Relaxed structures: F-43m AlP(110) on R-3m Bi2Te3(0001)

4 cells of AlP(110) on 5 of Bi2Te3(0001), with [1-10] along [10-10]; the film is strained by +0.5% and −1.5% in the plane and +0.2% along its normal. The learned potential PET-MAD placed the film on the substrate, for up to three pairs of terminations. DFT then relaxed up to 6 Å on each side of the interface, with the rest of the substrate held and the rest of the film rigid, and the same atoms of each slab alone.

The strained slab of F-43m AlP(110) alone (40 Al and 40 P atoms), relaxed in r2SCAN+rVV10:
80
Lattice="0 7.6092 0 -10.983 -3.8046 0 0 0 32" pbc="T T F"
P -6.395 0.549 7.103
P -0.903 0.548 7.104
P -6.394 4.353 7.104
P -0.904 4.353 7.103
Al -10.752 -1.354 7.724
Al -5.26 -1.353 7.724
Al -10.752 2.45 7.724
Al -5.26 2.451 7.724
Al -7.597 0.548 9.136
Al -2.105 0.548 9.136
Al -7.597 4.353 9.136
Al -2.105 4.353 9.136
P -8.989 -1.354 9.24
P -8.989 2.45 9.24
P -3.497 2.45 9.24
P -3.497 6.255 9.24
P -6.276 0.548 11.139
P -0.784 0.548 11.139
P -6.275 4.352 11.139
P -0.784 4.352 11.139
Al -10.366 -1.354 11.182
Al -4.875 -1.354 11.182
Al -10.366 2.45 11.182
Al -4.875 2.45 11.182
P -8.994 -1.355 13.098
Al -7.608 0.547 13.098
Al -2.117 0.547 13.098
P -8.994 2.45 13.098
P -3.502 2.45 13.098
Al -7.608 4.351 13.098
Al -2.117 4.351 13.098
P -3.502 6.254 13.098
Al -10.354 -1.355 15.034
Al -4.862 -1.355 15.034
P -6.248 0.547 15.034
P -0.757 0.547 15.034
Al -10.354 2.449 15.034
Al -4.862 2.449 15.034
P -6.248 4.352 15.034
P -0.757 4.352 15.034
P -8.994 -1.355 16.97
Al -7.608 0.547 16.97
Al -2.117 0.547 16.97
P -8.994 2.45 16.97
P -3.502 2.45 16.97
Al -7.608 4.351 16.97
Al -2.117 4.351 16.97
P -3.502 6.254 16.97
Al -10.354 -1.355 18.905
Al -4.862 -1.355 18.905
P -6.248 0.547 18.905
P -0.757 0.547 18.905
Al -10.354 2.449 18.905
Al -4.862 2.449 18.905
P -6.248 4.352 18.905
P -0.757 4.352 18.905
Al -7.624 0.549 20.814
Al -2.132 0.549 20.814
Al -7.624 4.354 20.814
Al -2.132 4.354 20.814
P -9.019 -1.353 20.855
P -9.019 2.452 20.855
P -3.527 2.452 20.855
P -3.527 6.256 20.855
P -6.25 0.547 22.754
P -0.758 0.547 22.754
P -6.25 4.351 22.754
P -0.758 4.351 22.754
Al -10.352 -1.356 22.85
Al -4.861 -1.356 22.85
Al -10.352 2.448 22.85
Al -4.861 2.448 22.85
Al -8.021 0.548 24.261
Al -2.529 0.548 24.261
Al -8.021 4.352 24.261
Al -2.529 4.352 24.261
P -9.143 -1.356 24.878
P -9.143 2.448 24.878
P -3.652 2.448 24.878
P -3.652 6.253 24.878
